Relaxed structures: amorphous SiO2/HfO2 with an oxide layer of 75% Ba and 25% In

Each slab has the added oxide between SiO2 below and HfO2 above. Learned potentials melted, quenched and relaxed it. DFT then relaxed only its middle, for up to 12 steps.

A slab (Ba6Hf24In2O105Si24), relaxed in r2SCAN:
161
Lattice="10.5 0 0 0 10.5 0 0 0 30" pbc="T T F"
O 5.676 0.878 5.373
O 5.989 3.707 5.505
O 4.788 8.552 5.588
O 7.83 5.786 5.78
O 5.156 6.067 6.135
O -0.001 6.681 6.228
Si 5.198 10.013 6.192
Si 5.959 2.256 6.255
Si 6.423 5.077 6.281
O 2.629 6.923 6.267
Si 4.192 7.309 6.495
O 2.158 2.069 6.649
O 1.403 4.589 6.644
Si 8.938 6.659 6.635
O 8.448 8.192 6.628
O 8.978 0.225 6.863
O 7.445 2.252 6.878
O 3.774 10.405 6.861
Si 1.363 6.176 6.967
O 10.113 2.678 7.171
O 6.44 9.789 7.213
Si 1.163 3.161 7.331
Si 3.377 1.341 7.445
O 4.737 2.256 7.355
Si 8.029 9.513 7.421
Si 8.837 1.728 7.475
O 6.666 4.734 7.875
O 8.926 6.031 8.146
O 4.245 7.67 8.092
O 1.363 6.406 8.595
O 6.693 7.176 8.716
Si 7.486 5.762 8.829
O 2.813 1.052 8.942
O 1.645 3.34 8.886
O 8.263 9.516 9.031
O 8.643 1.626 9.083
Si 5.213 7.354 9.333
Si 2.274 2.254 9.896
Si 0.774 5.993 9.998
Si 8.275 0.304 10.058
O 5.187 8.784 10.108
O 10.271 4.756 10.4
O 7.783 5.476 10.401
O 6.691 0.44 10.514
O 5.01 6.275 10.563
O 10.182 7.116 10.566
O 3.524 2.748 10.822
O 1.123 1.834 10.948
O 2.114 5.886 10.854
Si 9.22 5.85 11.087
Si 5.551 9.973 11.125
O 9.27 0.025 11.258
O 4.093 0.255 11.294
Si 3.906 1.701 12.028
Ba 2.055 8.972 12.048
Si 4.817 6.292 12.238
Si 2.18 5.348 12.387
Si 1.183 2.347 12.514
O 3.75 5.094 12.582
O 5.908 9.527 12.633
O 1.411 3.952 12.678
O 9.13 5.919 12.669
O 4.288 7.726 12.711
O 5.217 1.995 12.841
O 2.599 1.642 13.026
O 7.536 1.157 13.333
O 5.999 5.896 13.295
O 1.558 6.524 13.252
In 9.288 0.14 13.377
O 10.47 1.897 13.388
Ba 7.689 3.787 13.54
O 0.063 8.983 13.62
Si 4.913 8.994 13.935
Si 6.109 1.233 14.044
Hf 10.19 7.072 14.05
O 3.376 9.411 14.267
O 5.743 7.953 14.947
O 5.513 10.458 14.87
Si 5.689 6.283 14.961
O 6.11 2.399 15.136
O 8.704 7.32 15.257
O 9.359 0.378 15.465
O 0.237 5.851 15.544
O 4.255 5.945 15.566
O 8.992 3.623 15.687
Ba 2.353 4.314 15.669
O 6.915 5.558 15.707
Ba 1.689 0.304 15.909
Hf 8.877 5.54 16.357
Hf 9.163 1.863 16.709
In 5.482 1.357 16.855
O 3.769 2.493 17.005
O 0.565 2.39 17.164
Ba 7.937 8.847 17.206
O 7.32 2.146 17.465
Ba 3.935 8.233 17.597
O 9.004 6.5 18.026
O 5.699 10.146 18.095
O 9.2 0.313 18.184
O 2.199 9.939 18.209
O 2.178 4.615 18.505
O 9.148 3.922 18.712
O 5.68 4.553 18.675
Hf 3.901 3.38 18.855
Hf 0.663 3.112 19.081
Hf 7.205 3.14 19.211
O 5.327 2.059 19.408
O 2.496 2.119 19.527
O 3.893 6.857 19.719
O 0.423 6.819 19.945
O 7.302 6.884 19.912
Hf 2.038 0.188 20.029
Hf 9.121 5.854 19.954
Hf 5.828 0.227 20.119
O 0.193 1.564 20.148
Hf 9.199 0.202 20.166
Hf 2.103 5.871 20.21
Hf 5.66 5.882 20.22
O 7.612 1.563 20.296
O 0.506 4.412 20.639
O 0.404 9.599 20.642
O 7.441 9.574 20.569
O 3.951 9.952 20.552
O 3.885 4.436 20.667
O 7.418 4.498 20.694
O 2.177 0.372 22.284
O 5.676 0.376 22.284
O 9.169 0.377 22.285
O 2.178 5.622 22.283
O 5.675 5.625 22.282
O 9.169 5.626 22.283
O 2.181 3.096 22.475
O 5.681 3.099 22.48
O 9.181 3.101 22.481
O 2.182 8.347 22.476
O 5.682 8.35 22.481
O 9.18 8.351 22.481
Hf 0.431 4.213 22.767
Hf 3.931 4.214 22.767
Hf 7.43 4.216 22.77
Hf 0.432 9.463 22.768
Hf 3.932 9.463 22.769
Hf 7.43 9.466 22.772
Hf 2.181 1.627 23.867
Hf 5.681 1.628 23.87
Hf 9.18 1.63 23.87
Hf 2.182 6.876 23.866
Hf 5.681 6.877 23.869
Hf 9.18 6.88 23.868
O 0.428 0.334 24.237
O 3.932 0.334 24.24
O 7.426 0.337 24.244
O 0.428 5.584 24.235
O 3.931 5.583 24.239
O 7.426 5.586 24.242
O 0.434 2.775 24.294
O 3.929 2.775 24.294
O 7.432 2.779 24.296
O 0.433 8.024 24.293
O 3.93 8.025 24.294
O 7.432 8.028 24.296

A slab (Ba6Hf24In2O105Si24), relaxed in r2SCAN:
161
Lattice="10.5 0 0 0 10.5 0 0 0 29" pbc="T T F"
O 1.223 1.496 5.108
O 0.797 4.043 5.101
O 8.543 4.627 5.077
O 10.306 6.548 5.099
O 5.775 4.204 5.338
O 3.434 2.932 5.392
O 0.224 9.252 5.436
Si 10.056 5 5.581
Si 1.808 2.898 5.717
Si 1.114 0.074 5.889
Si 7.151 4.893 5.901
O 6.842 6.506 5.933
O 2.092 7.518 5.929
O 2.669 10.062 5.942
Si 0.482 7.724 5.981
O 4.549 8.046 6.239
Si 4.738 3.371 6.295
Si 3.081 8.616 6.577
Si 5.918 7.465 6.87
O 5.706 2.26 7.065
O 10.038 4.964 7.212
O 0.391 0.531 7.257
O 7.397 4.171 7.347
O 8.363 1.619 7.442
O 1.788 3.089 7.354
O 6.677 8.809 7.352
O 4.088 4.281 7.491
O 0.072 7.45 7.556
Si 7.131 2.637 7.832
Si 9.507 0.617 8.065
O 2.691 8.867 8.142
Si 2.647 4.184 8.227
O 1.87 5.605 8.216
Si 0.286 5.98 8.237
O 5.611 6.534 8.162
O 8.942 9.605 8.169
Si 7.537 9.067 8.697
O 6.939 2.581 9.447
O 7.712 7.592 9.38
O 9.731 1.176 9.569
Si 6.525 6.492 9.554
O 3.026 3.69 9.689
O 10.092 5.72 9.667
Si 2.625 9.271 9.709
O 6.702 9.985 9.726
O 7.272 5.092 9.901
O 2.22 0.357 10.079
O 4.189 9.171 10.276
O 1.596 8.323 10.409
Si 7.266 3.657 10.602
O 9.014 3.373 10.826
Si 10.052 4.748 10.932
O 5.727 6.774 10.931
Si 5.521 9.891 10.873
Si 9.465 1.626 11.075
O 0.923 3.997 11.118
Si 2.549 3.817 11.211
O 5.22 0.838 11.461
Si 1.957 0.967 11.544
O 0.368 1.357 11.839
O 2.736 2.344 11.87
O 8.331 1.07 12.02
O 6.616 3.52 12.036
O 6.087 8.993 12.138
O 3.166 4.889 12.156
O 9.581 5.536 12.214
Ba 2.508 7.341 12.394
Si 6.098 7.389 12.42
O 2.337 10.479 12.763
In 6.405 1.562 12.906
O 7.63 7.012 12.953
Si 9.183 6.632 13.366
O 5.042 6.788 13.456
O 10.272 7.803 13.501
Si 3.154 0.018 14.217
O 4.299 1.189 14.338
O 3.645 8.992 14.28
Ba 9.915 10.234 14.313
Ba 2.913 3.652 14.496
Ba 6.695 4.932 14.645
O 7.018 1.929 14.81
O 9.254 5.815 14.784
O 2.32 6.431 14.934
O 1.998 0.377 15.299
Hf 3.959 7.437 15.528
In 0.429 6.951 15.669
O 5.88 7.083 15.919
O 5.745 9.995 15.944
O 5.039 3.505 16.042
Hf 5.5 1.441 16.139
O 8.65 8.576 16.107
O 1.447 3.807 16.346
O 0.586 8.927 16.284
Hf 6.8 8.626 16.791
O 3.29 8.57 16.985
Ba 9.456 3.843 17.069
Hf 2.042 10.107 17.264
O 3.742 0.862 17.361
O 3.877 5.649 17.356
O 0.214 0.638 17.599
O 7.19 5.137 17.63
O 0.54 5.987 17.559
O 7.776 10.354 17.741
Hf 9.625 9.332 17.823
Hf 5.329 4.336 17.933
Hf 2.144 4.566 18.007
O 6.041 2.19 18.112
O 6.354 7.893 18.608
O 3.719 3.378 18.834
O 8.969 7.71 18.785
O 0.961 8.64 18.788
O 0.931 3.254 18.934
O 8.847 2.414 19.06
Hf 7.439 1.044 19.281
Hf 3.999 1.453 19.263
Hf 7.429 6.334 19.283
Ba 3.924 7.7 19.295
Hf 0.174 1.568 19.411
Hf 0.263 6.823 19.402
O 2.209 0.496 19.544
O 5.696 5.309 19.798
O 1.993 5.733 19.771
O 5.55 0.255 19.86
O 9.203 5.446 19.867
O 9.208 10.486 19.858
O 0.36 1.387 21.491
O 3.867 1.383 21.486
O 7.372 1.384 21.486
O 0.37 6.639 21.5
O 3.876 6.638 21.492
O 7.371 6.637 21.495
O 0.368 4.113 21.689
O 3.871 4.11 21.677
O 7.37 4.109 21.686
O 0.366 9.359 21.692
O 3.867 9.358 21.685
O 7.37 9.356 21.688
Hf 2.121 5.229 21.976
Hf 5.621 5.228 21.974
Hf 9.118 5.229 21.982
Hf 2.117 10.476 21.975
Hf 5.619 10.472 21.969
Hf 9.117 10.476 21.976
Hf 0.367 2.64 23.076
Hf 3.869 2.641 23.068
Hf 7.367 2.636 23.072
Hf 0.368 7.892 23.085
Hf 3.869 7.889 23.078
Hf 7.368 7.889 23.082
O 2.116 1.348 23.442
O 5.619 1.345 23.438
O 9.114 1.345 23.449
O 2.122 3.789 23.498
O 5.616 3.786 23.498
O 9.116 3.788 23.506
O 2.127 6.597 23.45
O 5.62 6.594 23.451
O 9.117 6.596 23.457
O 2.118 9.04 23.506
O 5.618 9.038 23.502
O 9.116 9.04 23.51

A slab (Ba6Hf24In2O105Si24), relaxed in r2SCAN:
161
Lattice="10.5 0 0 0 10.5 0 0 0 30" pbc="T T F"
O 4.267 8.167 5.428
O 5.078 5.465 5.482
O 4.216 2.88 5.557
O 3.462 0.288 5.671
O 9.48 2.924 5.868
O 6.843 3.628 5.921
O 1.594 2.156 5.95
Si 5.203 6.975 6.107
O 1.657 8.867 6.067
Si 3.172 1.799 6.228
Si 5.261 3.991 6.182
O 6.788 7.422 6.21
Si 3.259 9.254 6.178
O 10.28 0.239 6.304
O 8.656 5.58 6.391
O 9.494 8.159 6.44
Si 0.085 1.847 6.5
Si 8.335 3.964 6.495
Si 0.212 9.227 6.791
Si 8.275 7.118 6.872
O 4.516 6.729 7.547
O 3.715 9.208 7.749
O 3.427 1.845 7.838
O 4.916 3.97 7.794
O 0.013 2.103 8.101
O 8.313 3.641 8.076
O 0.502 9.185 8.409
O 8.092 7.309 8.492
Si 3.869 7.798 8.547
Si 4.4 2.756 8.767
Si 9.313 2.744 8.969
O 2.362 7.375 8.975
O 5.733 1.923 9.162
O 8.443 1.564 9.642
Si 0.948 7.96 9.689
O 3.547 3.22 10.031
O 0.562 6.263 10.037
O 4.708 7.664 9.96
O 9.967 3.734 10.088
Si 8.437 7.504 10.06
Si 6.92 1.824 10.229
O 9.777 8.35 10.281
O 8.595 6.015 10.739
Si 10.044 5.25 10.759
O 7.248 8.361 10.785
O 1.585 8.812 10.946
O 6.962 3.234 10.983
Ba 0.201 0.319 11.108
O 6.729 0.516 11.111
O 3.374 5.602 11.158
Si 4.639 6.638 11.209
Si 3.401 4.002 11.438
O 5.954 5.69 11.351
Si 7.125 9.612 11.797
Si 6.236 4.235 12.047
O 2.052 3.498 12.148
O 4.712 3.613 12.336
O 10.385 4.973 12.343
O 4.383 7.431 12.614
O 8.557 9.749 12.553
O 5.929 9.481 12.834
Si 1.067 4.229 13.27
Ba 1.753 7.807 13.265
O 7.036 4.162 13.393
Si 5.18 8.357 13.722
O 10.424 0.241 13.927
O 1.793 5.422 14.058
Si 8.989 10.013 14.15
O 0.518 3.152 14.305
O 3.995 9.234 14.432
O 6.212 7.581 14.629
Ba 8.311 5.863 14.741
O 7.847 0.376 14.88
Ba 6.015 2.311 14.944
O 9.265 8.555 14.884
O 2.435 0.721 15.496
In 0.447 1.409 15.61
Si 3.153 9.804 15.774
O 2.065 8.582 15.882
O 6.668 4.528 16.132
Ba 1.702 4.721 16.559
In 0.157 8.49 16.596
Ba 6.921 9.088 16.581
O 10.229 2.894 16.911
O 4.306 9.968 16.916
O 4.389 3.502 16.966
Si 5.411 4.809 17.044
O 4.653 6.243 17.023
O 10.09 6.522 17.025
O 10.157 10.441 17.122
O 8.27 1.323 18.739
O 5.58 1.371 18.716
Hf 9.451 3.102 18.68
O 5.728 4.718 18.684
O 5.667 8.407 18.746
O 3.062 1.335 18.824
O 8.358 4.923 18.765
O 0.377 8.42 18.779
O 8.388 8.401 18.8
O 3.151 4.94 18.895
O 3.14 8.332 18.869
Hf 4.349 2.999 19.048
Hf 4.425 6.729 19.027
Hf 4.4 10.117 19.008
Hf 9.678 6.566 19.061
O 0.371 4.561 19.153
Hf 9.709 10.259 19.153
O 0.199 1.725 19.494
Hf 6.967 1.38 20.312
Hf 7.052 4.832 20.336
Hf 1.757 8.361 20.329
Hf 7.027 8.372 20.328
Hf 1.863 1.234 20.415
Hf 1.873 5.004 20.4
O 5.881 6.579 20.459
O 0.628 6.652 20.52
O 5.871 10.124 20.515
O 5.754 3.116 20.566
O 0.654 10.069 20.6
O 2.875 3.108 20.754
O 8.36 3.129 20.753
O 3.151 6.641 20.82
O 8.39 6.605 20.786
O 3.174 10.1 20.781
O 8.388 10.145 20.799
O 1.971 1.369 22.475
O 7.221 1.367 22.475
O 1.971 4.867 22.477
O 7.219 4.869 22.477
O 1.971 8.369 22.474
O 7.221 8.364 22.474
O 4.499 1.369 22.676
O 9.751 1.365 22.675
O 4.499 4.871 22.675
O 9.749 4.863 22.676
O 4.5 8.369 22.673
O 9.749 8.366 22.672
Hf 3.388 3.119 22.959
Hf 8.638 3.114 22.961
Hf 3.388 6.62 22.96
Hf 8.639 6.615 22.959
Hf 3.388 10.118 22.96
Hf 8.639 10.117 22.959
Hf 0.727 1.364 24.062
Hf 5.974 1.367 24.062
Hf 0.725 4.863 24.062
Hf 5.973 4.869 24.063
Hf 0.724 8.364 24.061
Hf 5.976 8.367 24.061
O 2.022 3.116 24.433
O 7.269 3.116 24.431
O 2.022 6.618 24.433
O 7.273 6.62 24.434
O 2.022 10.116 24.433
O 7.271 10.119 24.431
O 4.828 3.121 24.488
O 10.081 3.114 24.487
O 4.831 6.621 24.486
O 10.082 6.615 24.484
O 4.83 10.117 24.486
O 10.081 10.115 24.486

A slab (Ba6Hf24In2O105Si24), relaxed in r2SCAN:
161
Lattice="10.5 0 0 0 10.5 0 0 0 29" pbc="T T F"
O 6.141 0.869 5.001
O 4.824 8.987 5.122
O 6.362 3.542 5.228
O 5.346 5.989 5.18
O 8.602 1.873 5.288
O 3.577 0.885 5.622
Si 7.016 2.098 5.628
Si 4.957 0.007 5.729
O 0.947 1.643 5.762
O 10.083 3.88 5.751
O 9.335 6.486 5.812
Si 5.143 7.518 5.789
O 1.465 5.712 5.856
Si 9.977 2.309 6.097
Si 5.979 4.816 6.158
Si 10.425 5.354 6.308
O 6.708 7.78 6.27
Si 2.174 0.802 6.442
O 1.809 9.721 6.414
Si 7.979 6.825 6.688
O 3.753 7.246 6.652
O 7.331 5.355 6.877
Si 2.366 6.455 7.007
O 6.782 2.084 7.241
O 5.356 10.391 7.327
O 5.014 4.557 7.438
O 9.706 1.882 7.644
O 1.222 7.476 7.552
Si 1.21 9.049 7.761
O 10.347 5.186 7.923
O 2.41 1.189 8.038
O 8.545 7.534 8.007
O 10.334 9.829 8.037
Si 6.513 0.741 8.098
O 2.702 5.34 8.134
O 7.905 10.429 8.117
Si 9.359 0.531 8.478
Si 4.13 4.897 8.755
O 2.139 9.36 9.067
Si 2.514 0.395 9.438
Si 10.368 5.682 9.517
Si 8.111 7.219 9.541
O 6.266 1.092 9.63
O 4.093 3.533 9.627
O 4.369 6.101 9.805
O 6.571 7.039 9.788
O 0.418 7.223 9.834
O 8.779 5.769 9.885
O 9.454 0.857 10.054
O 3.917 0.258 10.165
O 1.544 1.111 10.511
O 8.708 8.353 10.54
Si 5.652 6.198 10.842
Si 5.279 0.728 10.855
O 0.446 4.909 10.87
Si 10.227 8.106 11.038
O 6.024 4.584 11.059
Si 0.123 0.652 11.193
Si 4.628 3.656 11.19
O 0.379 9.526 11.405
O 5.173 2.159 11.609
O 5.81 10.075 11.828
O 3.575 4.132 12.229
O 5.405 6.923 12.196
Ba 7.938 2.743 12.276
O 10.367 7.142 12.329
O 10.306 1.533 12.444
Si 0.127 5.511 12.413
Ba 3.324 8.063 12.442
O 9.37 4.798 13.084
O 3.89 0.108 13.445
Ba 2.313 2.267 13.385
O 1.392 5.417 13.418
Si 5.496 10.293 13.495
O 6.572 0.984 13.788
O 5.735 9.002 14.403
O 7.083 3.873 14.723
O 3.161 6.915 14.75
Si 2.151 5.688 14.863
O 0.033 10.014 15.014
In 8.978 4.618 15.19
O 2.85 4.24 15.258
Ba 8.228 8.861 15.413
O 10.365 3.15 15.489
In 6.569 2.094 15.566
Ba 5.457 5.902 15.911
Ba 3.094 9.783 15.912
O 1.127 5.782 16.142
Hf 10.274 0.957 16.202
O 4.793 1.376 16.216
O 1.712 1.575 16.183
O 8.203 6.195 16.218
O 8.162 1.016 16.287
Hf 1.56 3.5 16.679
O 2.555 8.14 17.772
O 6.947 8.162 17.78
O 9.713 10.208 17.763
O 6.673 2.715 17.926
O 3.203 3.047 17.869
O 9.886 2.298 18.028
O 10.017 7.432 18.143
Hf 4.733 1.608 18.15
Hf 1.418 6.613 18.218
Hf 8.121 6.577 18.252
Hf 8.185 1.077 18.441
O 0.909 4.524 18.417
O 6.3 5.492 18.438
O 3.603 0.083 18.51
O 6.255 0.292 18.68
O 3.074 5.735 19.038
O 8.624 4.899 19.338
Hf 6.728 3.938 19.524
Hf 10.073 9.097 19.518
Hf 10.063 3.477 19.583
Hf 2.924 3.924 19.641
Hf 6.584 9.015 19.582
Hf 2.863 9.088 19.571
O 1.186 10.146 19.751
O 4.809 2.937 19.945
O 8.372 10.204 19.899
O 8.242 2.467 20.075
O 1.257 7.595 20.063
O 8.173 7.67 20.069
O 4.774 8.243 20.065
O 1.349 2.729 20.181
O 3.027 3.775 21.743
O 6.535 3.772 21.742
O 10.033 3.772 21.745
O 3.027 9.024 21.74
O 6.535 9.022 21.737
O 10.032 9.022 21.74
O 3.035 1.249 21.934
O 6.536 1.247 21.936
O 10.036 1.246 21.935
O 3.035 6.498 21.935
O 6.537 6.496 21.93
O 10.038 6.494 21.936
Hf 1.285 2.366 22.227
Hf 4.786 2.364 22.226
Hf 8.287 2.364 22.227
Hf 1.285 7.615 22.226
Hf 4.787 7.614 22.221
Hf 8.287 7.613 22.223
Hf 3.035 5.032 23.326
Hf 6.537 5.03 23.323
Hf 10.036 5.029 23.329
Hf 3.034 10.281 23.324
Hf 6.536 10.276 23.323
Hf 10.035 10.277 23.325
O 1.284 3.739 23.699
O 4.784 3.74 23.694
O 8.286 3.737 23.698
O 4.788 6.18 23.75
O 1.283 8.989 23.695
O 4.785 8.988 23.689
O 8.285 8.985 23.692
O 1.286 0.93 23.754
O 4.785 0.928 23.753
O 8.286 0.927 23.754
O 1.288 6.181 23.756
O 8.284 6.179 23.752

A slab (Ba6Hf24In2O105Si24), relaxed in r2SCAN:
161
Lattice="10.5 0 0 0 10.5 0 0 0 30" pbc="T T F"
O 1.266 4.502 5.466
O 9.204 5.132 5.643
O 0.423 7.21 5.574
O 2.024 1.841 5.792
O 6.231 4.824 5.831
O 7.524 7.031 5.9
O 1.295 9.807 5.859
Si 0.225 5.643 6.031
O 9.134 9.117 6.014
O 6.347 9.361 5.981
O 3.734 3.728 6.175
Si 7.704 5.474 6.237
Si 2.143 3.384 6.295
Si 0.193 8.676 6.299
O 3.873 10.435 6.383
Si 2.305 0.413 6.525
Si 7.675 8.526 6.461
Si 4.957 4.532 6.859
Si 5.14 9.681 7.056
O 4.251 5.845 7.498
O 0.579 5.734 7.624
O 1.551 3.405 7.837
O 7.866 5.01 7.786
O 4.654 8.32 7.795
O 0.396 8.59 7.891
O 2.048 0.667 8.108
O 5.615 3.677 8.076
O 7.579 8.41 8.087
O 5.914 10.472 8.258
O 7.849 2.363 8.525
Si 7.139 3.821 8.605
Si 4.088 7.032 8.585
Si 1.022 4.642 8.749
O 2.556 7.418 8.935
Si 7.001 9.549 9.081
Si 1.189 8.236 9.239
O 8.266 10.472 9.519
Si 2.243 0.398 9.7
O 10.185 4.628 9.736
Si 8.225 1.55 9.903
O 4.82 6.278 9.888
O 3.79 0.021 9.973
O 7.011 4.566 10.044
O 1.942 5.181 10
O 1.414 9.556 10.108
O 0.274 7.266 10.179
O 9.616 1.994 10.543
O 6.159 9.265 10.454
Si 5.588 5.026 10.669
Si 0.478 5.701 10.729
O 1.643 1.477 10.753
O 7.031 1.876 10.926
O 4.854 3.536 10.905
Si 4.814 9.956 11.145
Si 0.232 1.674 11.681
Si 5.716 2.367 11.728
O 5.002 0.909 11.994
O 5.886 5.598 12.145
O 4.156 8.912 12.127
O 0.39 5.799 12.275
O 10.378 0.376 12.557
O 0.579 2.935 12.647
Ba 3.057 6.295 12.948
Ba 9.689 7.916 13.042
O 6.123 3.092 13.112
Ba 2.344 10.355 13.187
Si 6.161 4.718 13.551
O 7.615 5.071 14.109
O 1.495 8.096 14.077
Si 0.89 3.39 14.226
O 4.91 5.091 14.444
O 1.902 4.584 14.47
O 1.718 1.989 14.739
O 9.982 3.486 15.041
O 8.715 8.797 15.336
Ba 9.131 0.989 15.454
O 2.405 10.205 15.815
In 8.319 4.452 15.938
In 1.828 8.172 16.105
Si 2.065 1.26 16.202
Ba 5.054 9.762 16.367
Ba 3.65 4.54 16.466
O 7.44 2.666 16.604
O 7.896 6.51 16.632
Si 8.909 7.82 16.588
O 3.676 7.443 16.666
O 3.474 1.817 16.784
O 10.485 7.313 16.754
O 0.629 1.444 16.917
O 8.602 8.542 18.043
O 1.956 8.44 18.43
O 5.579 0.66 18.48
O 8.931 0.765 18.498
O 5.39 3.214 18.505
O 9.186 3.309 18.463
O 5.474 5.917 18.538
O 5.552 8.451 18.464
Hf 7.274 2.159 18.596
O 2.05 3.187 18.587
O 2.052 5.908 18.558
O 2.091 0.667 18.808
O 9.067 6.078 18.844
Hf 3.788 7.264 18.785
Hf 0.293 1.987 18.899
Hf 0.364 7.096 18.895
Hf 7.187 7.114 18.874
Hf 3.772 1.959 18.952
Hf 8.906 9.927 20.033
Hf 2.054 4.54 20.132
Hf 9.075 4.532 20.128
Hf 5.484 4.556 20.097
O 0.09 8.674 20.11
Hf 1.955 9.748 20.107
Hf 5.568 9.857 20.09
O 7.296 3.457 20.161
O 3.751 8.708 20.22
O 7.315 8.636 20.262
O 0.3 3.418 20.415
O 3.773 3.41 20.431
O 0.179 0.678 20.529
O 7.25 0.707 20.521
O 3.779 5.964 20.51
O 3.916 0.699 20.58
O 0.388 5.939 20.577
O 7.179 5.941 20.55
O 2.026 4.797 22.22
O 5.53 4.789 22.224
O 9.026 4.792 22.221
O 2.021 10.043 22.22
O 5.528 10.039 22.226
O 9.018 10.043 22.224
O 2.027 2.067 22.422
O 5.527 2.064 22.429
O 9.024 2.068 22.424
O 2.025 7.319 22.406
O 5.524 7.313 22.414
O 9.022 7.317 22.41
Hf 0.274 0.953 22.71
Hf 3.774 0.953 22.716
Hf 7.275 0.95 22.717
Hf 0.273 6.202 22.698
Hf 3.772 6.2 22.704
Hf 7.274 6.198 22.704
Hf 2.027 3.539 23.806
Hf 5.528 3.535 23.811
Hf 9.028 3.538 23.808
Hf 2.023 8.783 23.799
Hf 5.525 8.781 23.804
Hf 9.023 8.781 23.802
O 0.278 2.387 24.237
O 3.776 2.387 24.243
O 7.278 2.385 24.245
O 0.275 4.828 24.172
O 3.774 4.826 24.176
O 7.278 4.825 24.179
O 0.274 7.632 24.226
O 3.771 7.631 24.23
O 7.273 7.629 24.231
O 0.269 10.072 24.175
O 3.769 10.071 24.178
O 7.272 10.069 24.184

A slab (Ba6Hf24In2O105Si24), relaxed in r2SCAN:
161
Lattice="10.5 0 0 0 10.5 0 0 0 30" pbc="T T F"
O 4.432 2.27 5.366
O 1.666 3.479 5.483
O 6.175 0.134 5.651
O 9.395 3.806 5.71
O 7.003 2.709 5.783
O 8.606 9.774 6.035
Si 5.783 1.675 6.093
Si 3.135 2.977 6.099
O 7.207 5.324 6.326
O 6.801 7.912 6.308
Si 0.353 3.848 6.434
Si 7.929 3.869 6.436
O 0.163 8.031 6.357
Si 7.053 9.508 6.477
O 0.58 0.2 6.591
O 3.737 4.37 6.664
O 2.503 6.864 6.81
Si 10.016 9.482 6.774
O 2.725 1.775 7.104
O 0.433 5.36 7.051
Si 6.63 6.561 7.213
Si 0.928 6.899 7.264
Si 3.577 5.791 7.41
O 5.041 6.431 7.501
Si 1.262 1.297 7.594
O 0.365 2.667 7.581
O 5.627 1.62 7.727
O 8.175 3.65 8.023
O 6.676 9.743 8.05
O 9.646 9.429 8.342
O 7.392 6.573 8.657
Si 6.426 0.661 8.785
O 2.892 5.455 8.841
O 0.65 7.372 8.819
O 1.536 0.612 9.023
O 7.923 1.244 9.048
Si 8.344 2.791 9.419
Si 10.264 8.505 9.527
O 9.807 2.772 10.136
O 5.693 0.349 10.167
Si 7.786 6.877 10.194
O 8.97 7.985 10.371
Si 1.604 0.119 10.523
Si 2.726 5.729 10.452
O 7.282 3.28 10.559
O 0.594 9.342 10.649
O 4.091 6.636 10.661
O 3.152 10.271 10.735
O 8.316 5.58 10.978
O 1.437 6.411 11.036
O 6.54 7.486 11.06
Si 4.563 0.233 11.304
O 2.913 4.317 11.307
O 1.145 1.268 11.532
Si 10.335 2.314 11.637
Si 7.396 4.425 11.73
Si 5.31 6.562 11.669
O 5.902 5.083 11.889
O 4.624 1.627 12.089
O 5.056 9.578 12.33
O 9.244 1.514 12.439
O 0.553 3.567 12.39
Ba 7.831 10.087 12.504
Si 2.07 4.094 12.695
O 8.034 4.08 13.129
O 4.799 7.136 13.108
Ba 0.543 7.165 13.162
O 2.582 8.849 13.187
Si 4.13 8.627 13.329
O 2.857 2.879 13.535
Si 4.327 2.181 13.582
O 2.052 5.296 13.737
O 5.489 3.089 14.154
O 9.345 9.711 14.521
Ba 1.235 0.397 14.573
O 4.038 0.939 14.606
O 4.727 8.994 14.812
In 7.436 3.241 14.935
O 6.614 0.424 15.044
Ba 4.158 5.039 15.363
Si 5.115 10.497 15.433
O 8.868 2.035 15.751
O 2.037 8.906 16.02
Hf 8.479 0.008 16.067
O 7.008 4.921 16.16
O 9.493 6.782 16.156
O 5.433 7.047 16.555
Hf 7.489 6.967 16.717
Hf 3.825 8.26 16.843
O 7.579 8.915 16.847
In 0.388 8.107 16.927
O 4.634 10.271 16.935
O 2.69 6.462 16.959
O 10.172 10.137 17.215
Ba 9.875 4.211 17.399
O 4.603 3.515 17.577
O 7.556 3.128 18.113
Hf 6.051 4.521 18.238
O 7.673 6.191 18.521
O 0.498 2.182 18.71
O 0.792 7.281 18.801
O 3.651 8.327 18.766
Hf 2.574 6.128 18.908
O 8.163 0.668 18.995
Hf 10.284 0.379 19.134
O 4.591 5.932 19.241
O 1.605 4.516 19.313
Ba 4.139 0.959 19.371
O 1.394 9.879 19.673
Hf 7.925 2.604 19.98
O 9.341 4.132 20.14
O 5.827 9.267 20.087
O 6.648 4.182 20.215
O 9.427 9.325 20.341
Hf 4.685 7.634 20.387
Hf 0.884 3.084 20.498
Hf 8.067 5.723 20.491
Hf 0.687 8.253 20.561
Hf 7.524 10.078 20.571
O 6.513 1.371 20.888
O 9.721 1.656 20.903
O 2.456 2.015 20.922
O 2.617 7.17 20.863
O 6.41 6.846 21.006
O 9.684 6.826 20.994
O 0.933 0.12 22.579
O 4.435 0.124 22.579
O 7.941 0.119 22.58
O 0.932 5.37 22.581
O 4.431 5.372 22.578
O 7.941 5.371 22.58
O 0.933 2.648 22.776
O 7.93 2.648 22.777
O 4.429 2.651 22.773
O 0.929 7.898 22.779
O 4.429 7.899 22.776
O 7.927 7.897 22.778
Hf 2.68 1.536 23.063
Hf 6.179 1.538 23.064
Hf 9.681 1.535 23.063
Hf 2.678 6.787 23.065
Hf 6.177 6.787 23.066
Hf 9.678 6.785 23.066
Hf 0.932 4.121 24.165
Hf 4.43 4.122 24.163
Hf 7.933 4.122 24.164
Hf 0.93 9.372 24.165
Hf 4.43 9.373 24.165
Hf 7.93 9.371 24.165
O 2.68 0.167 24.536
O 6.182 0.167 24.534
O 9.682 0.165 24.538
O 2.68 5.418 24.538
O 6.181 5.416 24.535
O 9.683 5.416 24.54
O 2.682 2.976 24.589
O 6.178 2.977 24.589
O 9.682 2.975 24.587
O 2.681 8.227 24.59
O 6.176 8.226 24.592
O 9.678 8.225 24.59
